Relaxed structures: Sb2InSe4Cl

In Sb2InSe4Cl, a fraction x of the Se atoms was replaced by S. Every composition used one cell of 16 atoms with 8 of these sites, and the atoms and the lattice relaxed.

Sb2InSe4Cl (P-1), relaxed in PBEsol (VASP) (doubtful):
{"group": "P-1", "cell": {"a": 3.97, "b": 6.717, "c": 8.487, "alpha": 73.0, "beta": 76.47, "gamma": 72.83}, "sites": [["Cl", "1h", 0.5, 0.5, 0.5], ["In", "1a", 0, 0, 0], ["Sb", "2i", 0.1965, 0.3484, 0.2577], ["Se", "2i", 0.1795, 0.9559, 0.6855], ["Se", "2i", 0.3762, 0.3113, 0.9359]]}

Sb2InSe4Cl (P-1), relaxed in r2SCAN (VASP):
{"group": "P-1", "cell": {"a": 3.965, "b": 6.894, "c": 8.73, "alpha": 95.97, "beta": 103.12, "gamma": 106.71}, "sites": [["Cl", "1g", 0, 0.5, 0.5], ["In", "1a", 0, 0, 0], ["Sb", "2i", 0.447, 0.6462, 0.2488], ["Se", "2i", 0.1195, 0.934, 0.3055], ["Se", "2i", 0.321, 0.702, 0.9404]]}

Sb2InS4Cl (P-1), relaxed in PBEsol (VASP) (doubtful):
{"group": "P-1", "cell": {"a": 3.833, "b": 6.382, "c": 8.196, "alpha": 67.24, "beta": 76.49, "gamma": 72.53}, "sites": [["Cl", "1h", 0.5, 0.5, 0.5], ["In", "1a", 0, 0, 0], ["S", "2i", 0.1652, 0.9925, 0.6772], ["S", "2i", 0.3704, 0.3131, 0.9459], ["Sb", "2i", 0.2054, 0.3137, 0.2755]]}

Sb2InS4Cl (P-1), relaxed in r2SCAN (GPAW):
{"group": "P-1", "cell": {"a": 3.815, "b": 6.561, "c": 8.49, "alpha": 97.99, "beta": 102.97, "gamma": 106.9}, "sites": [["Cl", "1g", 0, 0.5, 0.5], ["In", "1a", 0, 0, 0], ["S", "2i", 0.1226, 0.9439, 0.3018], ["S", "2i", 0.325, 0.7029, 0.9473], ["Sb", "2i", 0.4539, 0.6578, 0.2507]]}
